Relaxed structures from a DFT study of the aqueous cleavage of the Si-C bond of SiF3-CH3 (a cluster model of a low-k organosilicate) by acid hydrolysis with H3O⁺; 1 further explicit water

They can include metastable forms and fragments. Learned potentials proposed many of the starting structures.

The reactants' complex (1 C, 3 F, 8 H, 2 O and 1 Si atoms, charge +1, singlet), relaxed in B3LYP-D4 in a continuum of water:
15
pbc="F F F"
F 1.202 -1.817 1.066
Si 1.176 -0.273 0.665
F 0.915 -0.259 -0.92
F -0.182 0.302 1.299
C 2.653 0.649 1.161
O -1.692 -0.297 -2.15
O -2.789 -0.055 -0.005
H 2.562 1.703 0.854
H 3.546 0.213 0.685
H 2.773 0.605 2.255
H -1.893 0.472 -2.716
H -0.726 -0.289 -1.995
H -2.224 -0.181 -1.123
H -2.103 0.118 0.667
H -3.217 -0.891 0.255

The products' complex (1 C, 3 F, 8 H, 2 O and 1 Si atoms, charge +1, singlet), relaxed in B3LYP-D4 in a continuum of water:
15
pbc="F F F"
F 0.425 2.014 2.871
Si 0.026 0.921 1.803
F -1.319 0.26 2.302
F 1.153 -0.18 1.765
C -0.833 -1.919 -0.462
O -0.09 1.532 0.316
O 1.06 0.825 -1.909
H 0.253 -1.864 -0.627
H -1.03 -2.146 0.596
H -1.259 -2.714 -1.092
H -1.297 -0.958 -0.726
H 0.635 1.085 -1.021
H -0.709 2.25 0.09
H 0.969 -0.144 -2.027
H 2.016 1.037 -1.881

An intermediate (1 C, 3 F, 8 H, 2 O and 1 Si atoms, charge +1, singlet), relaxed in B3LYP-D4 in a continuum of water:
15
pbc="F F F"
F -1.428 0.195 0.307
Si 0.029 -0.471 0.095
F 0.664 0.972 -0.55
F 0.164 -1.262 -1.307
C 1.25 -0.713 1.447
O -0.307 2.933 -1.82
O -0.946 -2.135 0.786
H 0.797 -0.388 2.398
H 1.528 -1.772 1.553
H 2.155 -0.116 1.269
H 0.052 2.129 -1.314
H -0.616 2.641 -2.703
H -1.079 3.293 -1.337
H -1.813 -2.333 0.391
H -0.45 -2.973 0.784
